Relaxed structures: amorphous In54Sn32Ga14 oxide

A learned potential made each cell by melting and quenching, and DFT then relaxed it at 0 K.

A cell of the glass, with its volume free (Ga5In19O60Sn12), relaxed in r2SCAN+rVV10:
96
Lattice="10.6908 0 0 0 10.6908 0 0 0 10.6908" pbc="T T T"
O 8.838 2.958 0.095
O 3.666 0.414 0.211
O 3.705 8.18 0.219
In 4.572 6.092 0.468
O 6.125 4.622 0.571
O 6.378 1.902 0.745
O 3.682 3.554 0.693
O 1.633 6.042 0.766
O 9.45 6.082 0.775
Ga 6.704 8.86 0.79
O 8.5 9.161 0.801
O 6.406 7.104 0.969
In 1.678 0.045 1.138
O 10.267 0.604 1.186
Ga 5.24 0.485 1.289
In 1.774 3.77 1.504
In 7.642 5.664 1.759
Sn 5.315 3.284 1.886
In 8.467 2.278 2.028
O 5.631 9.593 2.19
O 1.959 1.851 2.309
In 0.262 6.477 2.323
O 4.1 6.325 2.519
O 0.046 8.465 2.527
Sn 9.334 9.927 2.478
O 7.153 3.837 2.836
In 3.948 8.373 2.763
O 2.415 9.747 2.82
O 4.922 1.55 2.854
O 7.878 0.576 2.956
O 10.058 3.031 3.148
O 1.326 4.915 3.135
O 9.042 5.861 3.492
O 4.584 4.085 3.631
O 8.026 8.755 3.57
O 2.226 7.364 4.044
O 10.572 10.573 4.011
In 0.913 1.711 4.071
Sn 3.002 5.467 4.139
Sn 1.112 9.01 4.316
Ga 9.529 4.228 4.434
In 6.829 10.3 4.579
In 4.029 2.271 4.67
O 6.578 6.403 4.66
O 4.673 8.906 4.799
In 6.378 4.367 4.915
Sn 8.407 7.311 4.879
O 2.693 0.825 5.11
O 2.423 3.681 5.116
O 10.398 7.753 5.177
O 8.163 3.511 5.469
O 10.651 4.973 5.66
O 5.385 0.717 5.77
O 4.073 5.966 5.76
O 0.15 2.145 5.915
O 8.245 0.232 6.033
Sn 5.401 7.451 6.093
O 7.176 8.52 6.088
O 5.153 3.315 6.245
Sn 3.73 10.191 6.222
O 1.774 9.458 6.301
O 8.735 6.392 6.722
In 8.936 2.036 6.826
Sn 1.104 3.706 6.771
Sn 0.077 6.684 6.901
O 1.769 5.686 7.243
Ga 5.528 1.849 7.435
O 5.878 6.094 7.543
O 4.809 8.881 7.459
In 4.039 4.808 7.641
In 8.303 9.585 7.594
O 10.237 8.531 7.714
O 2.65 3.193 7.875
O 4.066 0.589 8.094
O 7.26 1.856 8.129
O 10.215 3.257 8.176
Ga 7.56 6.366 8.175
Sn 0.877 9.884 8.314
O 9.78 0.289 8.425
O 2.537 8.751 8.614
O 5.012 3.099 8.877
O 7.835 8.039 8.989
O 0.123 6.458 9.08
O 8.033 4.985 9.225
O 3.554 5.957 9.365
Sn 4.25 9.587 9.392
O 1.512 0.723 9.535
In 3.159 2.232 9.629
In 6.941 3.224 9.738
In 10.036 4.638 9.848
In 10.302 1.663 9.932
Sn 2.016 7.203 9.894
In 9.548 7.886 10.208
O 6.005 10.008 10.211
O 0.706 8.874 10.348
O 0.917 3.294 10.43
